Relaxed structures from a DFT study of Pd on Al's site at the antiphase boundary on (110) in RuAl (Pm-3m)

They can include metastable forms and reference structures, such as a clean host or a free molecule. Learned potentials proposed many of the starting structures, and made any amorphous part.

A guest at one site (Al65PdRu66), relaxed in r2SCAN:
132
Lattice="0 8.4377 0 -8.9495 0 0 -1.4916 0.5593 23.3739" pbc="T T T"
Ru -8.938 1.823 0.944
Ru -5.959 1.823 0.944
Ru -2.975 1.824 0.945
Al -7.449 3.934 0.947
Al -4.469 3.934 0.946
Al -1.481 3.933 0.946
Ru -8.939 6.044 0.946
Ru -5.959 6.044 0.946
Ru -2.975 6.041 0.947
Al -7.449 8.152 0.949
Al -4.465 8.153 0.952
Al -1.484 8.153 0.952
Al -7.447 1.842 3.059
Al -4.469 1.837 3.053
Al -1.477 1.837 3.051
Ru -8.939 3.948 3.056
Ru -5.954 3.948 3.057
Ru -2.973 3.947 3.053
Al -7.448 6.053 3.063
Al -4.467 6.058 3.056
Al -1.478 6.058 3.056
Ru -8.937 8.166 3.06
Ru -5.958 8.165 3.06
Ru -2.972 8.166 3.064
Ru -2.971 1.846 5.148
Ru -8.942 1.841 5.161
Ru -5.952 1.842 5.163
Al -7.447 3.958 5.167
Al -4.472 3.958 5.161
Al -1.474 3.958 5.16
Ru -8.941 6.074 5.169
Ru -5.952 6.075 5.17
Ru -2.972 6.071 5.158
Al -7.447 8.176 5.182
Al -4.472 8.176 5.189
Al -1.474 8.175 5.19
Al -4.45 1.844 7.231
Al -1.496 1.842 7.232
Al -7.449 1.865 7.239
Al -1.481 6.076 7.25
Ru -8.95 3.959 7.289
Ru -5.947 3.958 7.289
Ru -2.972 3.964 7.266
Al -7.448 6.049 7.254
Al -4.466 6.075 7.25
Ru -8.903 8.184 7.347
Ru -5.994 8.185 7.349
Ru -2.975 8.169 7.295
Al -7.448 3.992 9.321
Al -4.436 4.014 9.318
Al -1.511 4.012 9.319
Al -4.472 8.204 9.342
Al -1.472 8.207 9.342
Ru -8.988 1.932 9.419
Ru -5.91 1.929 9.417
Ru -2.976 1.87 9.457
Ru -8.932 6.066 9.466
Ru -5.968 6.068 9.468
Ru -2.973 6.084 9.471
Pd -7.447 8.263 9.631
Ru -7.451 2.305 11.53
Ru -4.479 2.319 11.554
Ru -1.477 2.32 11.556
Ru -7.452 6.496 11.622
Ru -4.472 6.549 11.574
Ru -1.483 6.548 11.574
Al -8.93 4.414 11.718
Al -5.976 4.415 11.717
Al -2.978 4.426 11.732
Al -8.942 8.631 11.743
Al -5.964 8.63 11.745
Al -2.978 8.647 11.732
Al -8.941 2.335 13.78
Al -5.965 2.335 13.781
Al -2.978 2.341 13.783
Ru -7.453 4.429 13.766
Ru -4.473 4.446 13.756
Ru -1.485 4.446 13.757
Al -8.945 6.55 13.801
Al -5.961 6.55 13.802
Al -2.978 6.56 13.791
Ru -7.454 8.661 13.775
Ru -4.469 8.671 13.767
Ru -1.488 8.671 13.767
Ru -7.455 2.338 15.886
Ru -4.473 2.342 15.882
Ru -1.486 2.342 15.882
Al -8.944 4.452 15.881
Al -5.963 4.451 15.882
Al -2.979 4.451 15.877
Ru -7.455 6.559 15.89
Ru -4.469 6.558 15.887
Ru -1.492 6.558 15.887
Al -8.948 8.669 15.886
Al -5.96 8.669 15.886
Al -2.979 8.673 15.885
Al -8.946 2.352 17.991
Al -5.96 2.353 17.99
Al -2.979 2.352 17.988
Ru -7.454 4.463 17.998
Ru -4.47 4.462 17.996
Ru -1.488 4.462 17.996
Al -8.946 6.571 17.991
Al -5.961 6.571 17.992
Al -2.98 6.572 17.993
Ru -7.454 8.681 17.999
Ru -4.471 8.681 18
Ru -1.488 8.681 17.998
Ru -7.452 2.365 20.102
Ru -4.469 2.365 20.103
Ru -1.487 2.365 20.102
Al -8.944 4.474 20.105
Al -5.96 4.474 20.106
Al -2.978 4.474 20.105
Ru -7.453 6.583 20.102
Ru -4.47 6.585 20.104
Ru -1.487 6.584 20.103
Al -8.945 8.693 20.108
Al -5.961 8.693 20.108
Al -2.978 8.693 20.107
Al -8.942 2.374 22.209
Al -5.959 2.374 22.211
Al -2.976 2.374 22.211
Ru -7.451 4.483 22.212
Ru -4.467 4.483 22.214
Ru -1.485 4.483 22.212
Al -8.943 6.593 22.21
Al -5.96 6.593 22.211
Al -2.976 6.593 22.212
Ru -7.451 8.702 22.214
Ru -4.468 8.702 22.216
Ru -1.486 8.702 22.214

A guest at one site (Al65PdRu66), relaxed in r2SCAN:
132
Lattice="0 8.4377 0 -8.9495 0 0 -1.4916 0.5593 23.3739" pbc="T T T"
Ru -8.937 1.818 0.932
Ru -5.957 1.818 0.931
Ru -2.971 1.817 0.923
Al -7.448 3.93 0.941
Al -4.465 3.927 0.936
Al -1.479 3.928 0.936
Ru -8.939 6.037 0.941
Ru -5.954 6.036 0.942
Ru -2.972 6.036 0.939
Al -7.447 8.145 0.942
Al -4.465 8.148 0.936
Al -1.48 8.147 0.936
Al -7.446 1.821 3.044
Al -4.449 1.821 3.025
Al -1.494 1.82 3.026
Ru -8.941 3.922 3.048
Ru -5.951 3.923 3.047
Ru -2.971 3.935 3.04
Al -1.471 6.04 3.049
Ru -2.972 8.142 3.04
Ru -8.941 8.155 3.047
Ru -5.95 8.155 3.047
Al -7.446 6.04 3.054
Al -4.472 6.04 3.051
Ru -2.973 1.82 5.144
Ru -2.969 6.039 5.144
Ru -8.947 1.819 5.153
Ru -5.945 1.82 5.15
Al -7.446 3.931 5.154
Al -4.458 3.93 5.153
Al -1.487 3.927 5.153
Ru -8.944 6.04 5.168
Ru -5.95 6.04 5.166
Al -7.446 8.143 5.154
Al -4.458 8.144 5.154
Al -1.487 8.146 5.153
Al -4.432 6.031 7.25
Pd -7.447 1.816 7.281
Al -4.462 1.811 7.256
Al -1.485 1.811 7.256
Ru -8.953 3.94 7.271
Ru -5.943 3.941 7.272
Ru -2.974 3.925 7.279
Al -7.448 6.028 7.25
Al -1.515 6.029 7.252
Ru -8.95 8.123 7.274
Ru -5.946 8.123 7.277
Ru -2.973 8.139 7.278
Al -7.447 3.935 9.311
Al -4.459 3.952 9.318
Al -1.484 3.953 9.32
Al -7.447 8.179 9.315
Al -4.456 8.164 9.319
Al -1.486 8.164 9.318
Ru -8.96 1.819 9.498
Ru -5.931 1.819 9.5
Ru -2.97 1.828 9.49
Ru -8.943 6.048 9.46
Ru -5.951 6.047 9.46
Ru -2.971 6.045 9.478
Ru -7.454 2.374 11.584
Ru -4.464 2.367 11.59
Ru -1.494 2.368 11.591
Ru -7.452 6.58 11.556
Ru -4.473 6.581 11.569
Ru -1.483 6.579 11.571
Al -8.943 4.459 11.73
Al -5.962 4.459 11.729
Al -2.977 4.463 11.733
Al -8.946 8.684 11.726
Al -5.961 8.683 11.725
Al -2.976 8.674 11.731
Al -8.942 2.389 13.795
Al -5.96 2.39 13.796
Al -2.976 2.39 13.801
Ru -7.45 4.498 13.767
Ru -4.469 4.499 13.766
Ru -1.484 4.499 13.768
Al -8.94 6.608 13.788
Al -5.962 6.608 13.787
Al -2.976 6.607 13.791
Ru -7.451 8.716 13.762
Ru -4.467 8.715 13.763
Ru -1.484 8.714 13.764
Ru -7.452 2.379 15.887
Ru -4.469 2.378 15.888
Ru -1.485 2.378 15.888
Al -8.943 4.491 15.881
Al -5.96 4.491 15.882
Al -2.978 4.491 15.883
Ru -7.452 6.599 15.885
Ru -4.47 6.599 15.883
Ru -1.484 6.599 15.886
Al -8.942 8.709 15.88
Al -5.96 8.71 15.88
Al -2.977 8.709 15.882
Al -8.943 2.381 17.989
Al -5.961 2.381 17.989
Al -2.977 2.381 17.988
Ru -7.453 4.492 17.994
Ru -4.469 4.491 17.994
Ru -1.485 4.491 17.993
Al -8.943 6.6 17.989
Al -5.959 6.599 17.988
Al -2.979 6.6 17.988
Ru -7.453 8.709 17.994
Ru -4.47 8.71 17.994
Ru -1.485 8.709 17.993
Ru -7.453 2.383 20.096
Ru -4.468 2.383 20.097
Ru -1.485 2.383 20.096
Al -8.942 4.491 20.099
Al -5.96 4.491 20.099
Al -2.976 4.491 20.099
Ru -7.451 6.603 20.099
Ru -4.469 6.602 20.1
Ru -1.486 6.602 20.098
Al -8.943 8.71 20.1
Al -5.96 8.711 20.1
Al -2.976 8.711 20.099
Al -8.941 2.379 22.202
Al -5.96 2.379 22.199
Al -2.972 2.379 22.199
Ru -7.45 4.489 22.204
Ru -4.466 4.489 22.204
Ru -1.482 4.489 22.203
Al -8.941 6.598 22.206
Al -5.959 6.598 22.207
Al -2.974 6.598 22.207
Ru -7.45 8.707 22.204
Ru -4.466 8.707 22.204
Ru -1.483 8.707 22.204

A guest at one site (Al65PdRu66), relaxed in r2SCAN:
132
Lattice="0 8.4377 0 -8.9495 0 0 -1.4916 0.5593 23.3739" pbc="T T T"
Ru -8.944 1.802 0.947
Ru -5.951 1.803 0.946
Ru -2.973 1.817 0.936
Al -7.449 3.92 0.947
Al -4.475 3.92 0.94
Al -1.47 3.92 0.938
Ru -8.943 6.037 0.946
Ru -5.951 6.036 0.946
Ru -2.973 6.021 0.936
Al -7.448 8.139 0.93
Al -4.445 8.139 0.91
Al -1.502 8.139 0.909
Ru -2.97 3.923 3.035
Ru -8.955 8.142 3.029
Ru -5.94 8.143 3.029
Ru -2.97 8.142 3.037
Al -7.447 1.817 3.056
Al -4.456 1.816 3.052
Al -1.488 1.817 3.052
Ru -8.947 3.923 3.061
Ru -5.946 3.923 3.059
Al -7.446 6.03 3.054
Al -4.457 6.031 3.051
Al -1.487 6.031 3.052
Ru -8.951 1.828 5.163
Ru -5.942 1.828 5.164
Ru -2.972 1.812 5.163
Al -7.446 3.924 5.156
Al -4.429 3.924 5.159
Al -1.517 3.924 5.162
Ru -8.951 6.023 5.161
Ru -5.941 6.023 5.162
Ru -2.973 6.04 5.163
Pd -7.448 8.145 5.151
Al -4.468 8.143 5.162
Al -1.476 8.142 5.163
Al -7.448 1.809 7.258
Al -4.458 1.811 7.264
Al -1.488 1.812 7.264
Ru -8.945 3.918 7.263
Ru -5.949 3.919 7.263
Ru -2.974 3.92 7.293
Al -7.448 6.029 7.256
Al -4.461 6.026 7.262
Al -1.485 6.025 7.262
Ru -8.956 8.14 7.3
Ru -5.942 8.141 7.299
Ru -2.974 8.137 7.295
Al -7.446 3.953 9.305
Al -4.477 3.952 9.318
Al -1.467 3.952 9.317
Al -7.447 8.17 9.328
Al -4.446 8.173 9.348
Al -1.498 8.173 9.35
Ru -8.938 1.827 9.476
Ru -5.954 1.825 9.477
Ru -2.97 1.839 9.483
Ru -2.972 6.039 9.48
Ru -8.94 6.053 9.476
Ru -5.953 6.053 9.476
Ru -7.451 2.353 11.572
Ru -4.469 2.355 11.577
Ru -1.486 2.353 11.577
Ru -7.452 6.572 11.576
Ru -4.47 6.575 11.577
Ru -1.487 6.575 11.577
Al -8.943 4.449 11.729
Al -5.962 4.449 11.729
Al -2.977 4.449 11.73
Al -8.944 8.67 11.737
Al -5.96 8.67 11.738
Al -2.977 8.672 11.745
Al -8.942 2.377 13.792
Al -5.96 2.377 13.792
Al -2.976 2.376 13.794
Ru -7.451 4.484 13.767
Ru -4.468 4.484 13.766
Ru -1.484 4.484 13.767
Al -8.942 6.595 13.793
Al -5.96 6.595 13.794
Al -2.976 6.595 13.794
Ru -7.45 8.703 13.769
Ru -4.468 8.703 13.773
Ru -1.484 8.703 13.772
Ru -7.453 2.368 15.887
Ru -4.469 2.368 15.887
Ru -1.485 2.369 15.887
Al -8.943 4.48 15.883
Al -5.959 4.479 15.883
Al -2.978 4.479 15.884
Ru -7.453 6.586 15.888
Ru -4.469 6.587 15.887
Ru -1.486 6.585 15.887
Al -8.943 8.698 15.884
Al -5.961 8.698 15.885
Al -2.976 8.698 15.885
Al -8.944 2.37 17.99
Al -5.961 2.37 17.99
Al -2.977 2.37 17.99
Ru -7.453 4.481 17.996
Ru -4.47 4.48 17.997
Ru -1.486 4.48 17.996
Al -8.944 6.589 17.99
Al -5.961 6.589 17.99
Al -2.977 6.589 17.99
Ru -7.454 8.699 17.993
Ru -4.469 8.699 17.994
Ru -1.485 8.7 17.994
Ru -7.453 2.374 20.1
Ru -4.469 2.375 20.099
Ru -1.484 2.374 20.1
Al -8.943 4.482 20.101
Al -5.961 4.482 20.104
Al -2.975 4.482 20.104
Ru -7.453 6.592 20.1
Ru -4.469 6.592 20.099
Ru -1.485 6.593 20.1
Al -8.942 8.701 20.097
Al -5.963 8.701 20.093
Al -2.973 8.701 20.093
Al -8.941 2.372 22.215
Al -5.959 2.372 22.207
Al -2.973 2.372 22.207
Ru -7.451 4.48 22.21
Ru -4.467 4.48 22.208
Ru -1.481 4.48 22.208
Al -8.941 6.589 22.214
Al -5.96 6.589 22.207
Al -2.973 6.589 22.207
Ru -7.451 8.699 22.198
Ru -4.467 8.699 22.188
Ru -1.482 8.699 22.198

A guest at one site (Al65PdRu66), relaxed in r2SCAN:
132
Lattice="0 8.4377 0 -8.9495 0 0 -1.4916 0.5593 23.3739" pbc="T T T"
Ru -8.954 1.818 0.941
Ru -5.939 1.818 0.943
Ru -2.971 1.802 0.942
Al -7.447 3.915 0.941
Al -4.427 3.915 0.94
Al -1.517 3.916 0.943
Ru -8.954 6.011 0.943
Ru -5.938 6.01 0.943
Ru -2.972 6.026 0.942
Pd -7.446 8.134 0.944
Al -4.469 8.135 0.941
Al -1.476 8.134 0.939
Ru -8.943 3.915 3.037
Ru -5.947 3.915 3.036
Al -7.446 1.806 3.052
Al -4.457 1.808 3.059
Al -1.486 1.81 3.059
Ru -2.973 3.915 3.063
Al -7.446 6.024 3.052
Al -4.455 6.023 3.06
Al -1.487 6.02 3.059
Ru -8.957 8.132 3.069
Ru -5.936 8.133 3.071
Ru -2.97 8.134 3.061
Ru -8.941 1.802 5.157
Ru -5.951 1.801 5.157
Ru -2.97 1.816 5.166
Al -7.445 3.917 5.157
Al -4.475 3.916 5.164
Al -1.469 3.916 5.163
Ru -8.942 6.035 5.157
Ru -5.95 6.037 5.157
Ru -2.97 6.02 5.167
Al -7.447 8.135 5.173
Al -4.443 8.135 5.194
Al -1.499 8.135 5.194
Al -7.447 6.015 7.249
Al -7.447 1.8 7.25
Al -4.465 1.799 7.258
Al -1.479 1.799 7.258
Ru -8.939 3.909 7.278
Ru -5.955 3.909 7.279
Ru -2.972 3.909 7.28
Al -4.465 6.017 7.258
Al -1.479 6.018 7.258
Ru -8.937 8.128 7.291
Ru -5.957 8.129 7.29
Ru -2.973 8.128 7.3
Al -7.446 3.944 9.316
Al -4.463 3.944 9.316
Al -1.479 3.944 9.315
Al -7.446 8.163 9.322
Al -4.466 8.163 9.327
Al -1.476 8.163 9.327
Ru -8.937 1.822 9.475
Ru -5.955 1.821 9.474
Ru -2.97 1.822 9.475
Ru -8.936 6.039 9.474
Ru -5.956 6.039 9.474
Ru -2.97 6.039 9.475
Ru -7.451 2.357 11.571
Ru -4.469 2.356 11.571
Ru -1.484 2.355 11.571
Ru -7.452 6.575 11.571
Ru -4.47 6.575 11.571
Ru -1.485 6.575 11.571
Al -8.944 4.452 11.727
Al -5.96 4.452 11.728
Al -2.977 4.451 11.728
Al -8.943 8.672 11.728
Al -5.961 8.672 11.728
Al -2.977 8.671 11.728
Al -8.942 2.378 13.788
Al -5.959 2.377 13.788
Al -2.976 2.377 13.788
Ru -7.451 4.486 13.764
Ru -4.468 4.485 13.764
Ru -1.485 4.485 13.764
Al -8.942 6.596 13.788
Al -5.96 6.596 13.788
Al -2.976 6.596 13.788
Ru -7.452 8.705 13.762
Ru -4.468 8.704 13.761
Ru -1.484 8.705 13.762
Ru -7.453 2.368 15.882
Ru -4.469 2.368 15.883
Ru -1.485 2.368 15.882
Al -8.943 4.48 15.879
Al -5.96 4.48 15.882
Al -2.976 4.48 15.882
Ru -7.453 6.586 15.883
Ru -4.469 6.586 15.882
Ru -1.485 6.586 15.882
Al -8.943 8.698 15.876
Al -5.963 8.698 15.872
Al -2.974 8.698 15.872
Al -8.944 2.37 17.991
Al -5.962 2.37 17.986
Al -2.975 2.37 17.986
Ru -7.454 4.479 17.995
Ru -4.469 4.479 17.994
Ru -1.483 4.479 17.994
Al -8.943 6.588 17.991
Al -5.962 6.587 17.985
Al -2.975 6.587 17.986
Ru -7.454 8.698 17.984
Ru -4.469 8.698 17.975
Ru -1.484 8.698 17.984
Ru -7.449 2.366 20.101
Ru -4.469 2.38 20.092
Ru -1.487 2.365 20.101
Al -8.943 4.48 20.108
Al -5.97 4.48 20.1
Al -2.964 4.48 20.099
Ru -7.448 6.597 20.101
Ru -4.469 6.583 20.092
Ru -1.487 6.598 20.101
Al -8.942 8.7 20.092
Al -5.942 8.7 20.07
Al -2.994 8.699 20.07
Al -8.94 2.368 22.21
Al -5.951 2.37 22.203
Al -2.98 2.369 22.203
Ru -7.442 4.477 22.22
Ru -4.464 4.476 22.193
Ru -1.491 4.476 22.221
Al -8.94 6.585 22.211
Al -5.95 6.583 22.203
Al -2.981 6.584 22.202
Ru -7.431 8.695 22.187
Ru -4.466 8.695 22.194
Ru -1.5 8.695 22.187

A guest at one site (Al65PdRu66), relaxed in r2SCAN:
132
Lattice="0 8.4377 0 -8.9495 0 0 -1.4916 0.5593 23.3739" pbc="T T T"
Al -7.447 3.925 0.947
Ru -8.945 6.032 0.939
Ru -5.947 6.032 0.938
Al -7.448 8.143 0.946
Ru -8.955 1.815 0.972
Ru -5.938 1.814 0.972
Ru -2.971 1.813 0.962
Al -4.457 3.927 0.953
Al -1.488 3.928 0.952
Ru -2.973 6.033 0.964
Al -4.458 8.141 0.952
Al -1.486 8.14 0.952
Al -7.447 1.816 3.073
Al -4.444 1.816 3.094
Al -1.497 1.816 3.093
Ru -8.94 3.919 3.054
Ru -5.951 3.918 3.053
Ru -2.97 3.932 3.062
Al -7.445 6.035 3.058
Al -4.473 6.035 3.064
Al -1.47 6.035 3.063
Ru -8.94 8.149 3.053
Ru -2.97 8.137 3.061
Ru -5.951 8.151 3.053
Ru -8.936 1.818 5.177
Ru -5.956 1.818 5.177
Ru -2.971 1.818 5.185
Al -7.446 3.927 5.166
Al -4.464 3.926 5.172
Al -1.479 3.926 5.172
Ru -8.937 6.037 5.165
Ru -5.955 6.037 5.166
Ru -2.971 6.037 5.166
Al -7.446 8.143 5.165
Al -4.464 8.143 5.171
Al -1.479 8.144 5.171
Al -7.448 1.809 7.267
Al -4.466 1.809 7.27
Al -1.478 1.809 7.27
Ru -8.938 3.921 7.288
Ru -5.957 3.92 7.288
Ru -2.972 3.92 7.289
Al -7.446 6.027 7.263
Al -4.464 6.027 7.262
Al -1.481 6.027 7.261
Ru -8.937 8.137 7.288
Ru -5.956 8.138 7.288
Ru -2.972 8.138 7.288
Al -7.445 3.954 9.324
Al -4.463 3.953 9.323
Al -1.479 3.954 9.324
Al -7.445 8.172 9.323
Al -4.462 8.171 9.324
Al -1.479 8.172 9.323
Ru -8.935 1.829 9.481
Ru -5.953 1.829 9.481
Ru -2.969 1.829 9.481
Ru -2.97 6.049 9.48
Ru -8.937 6.051 9.48
Ru -5.953 6.05 9.479
Ru -7.453 2.364 11.576
Ru -4.47 2.364 11.576
Ru -1.486 2.364 11.576
Ru -7.452 6.58 11.577
Ru -4.47 6.582 11.577
Ru -1.486 6.58 11.577
Al -8.944 4.459 11.734
Al -5.96 4.459 11.734
Al -2.977 4.459 11.733
Al -8.943 8.677 11.733
Al -5.961 8.677 11.733
Al -2.977 8.677 11.734
Al -8.941 2.384 13.79
Al -5.961 2.384 13.787
Al -2.973 2.384 13.787
Ru -7.451 4.494 13.769
Ru -4.467 4.493 13.769
Ru -1.483 4.493 13.769
Al -8.942 6.604 13.794
Al -5.958 6.603 13.796
Al -2.975 6.604 13.795
Ru -7.451 8.71 13.769
Ru -4.467 8.711 13.768
Ru -1.482 8.711 13.769
Ru -7.452 2.375 15.88
Ru -4.468 2.375 15.872
Ru -1.483 2.375 15.879
Al -8.943 4.488 15.892
Al -5.96 4.487 15.885
Al -2.975 4.487 15.886
Ru -7.451 6.594 15.892
Ru -4.468 6.594 15.891
Ru -1.485 6.594 15.891
Al -8.943 8.704 15.891
Al -5.96 8.705 15.885
Al -2.975 8.705 15.885
Al -8.942 2.377 17.984
Al -5.942 2.377 17.964
Al -2.995 2.377 17.963
Ru -7.449 4.481 18.004
Ru -4.469 4.494 17.995
Ru -1.488 4.48 18.004
Al -8.944 6.596 17.999
Al -5.969 6.596 17.994
Al -2.966 6.596 17.993
Ru -7.448 8.712 18.003
Ru -4.469 8.699 17.995
Ru -1.488 8.713 18.003
Ru -7.433 2.378 20.085
Ru -4.468 2.38 20.095
Ru -1.501 2.379 20.085
Al -8.941 4.488 20.111
Al -5.953 4.491 20.104
Al -2.981 4.49 20.105
Ru -7.444 6.599 20.118
Ru -4.466 6.598 20.093
Ru -1.492 6.599 20.119
Al -8.941 8.706 20.11
Al -5.951 8.703 20.104
Al -2.982 8.704 20.103
Pd -8.94 2.376 22.215
Al -5.963 2.376 22.216
Al -2.968 2.377 22.215
Ru -7.433 4.499 22.217
Ru -4.466 4.482 22.215
Ru -1.497 4.499 22.215
Al -8.94 6.595 22.215
Al -5.921 6.595 22.214
Al -3.01 6.595 22.217
Ru -7.433 8.691 22.215
Ru -4.464 8.708 22.216
Ru -1.498 8.691 22.214
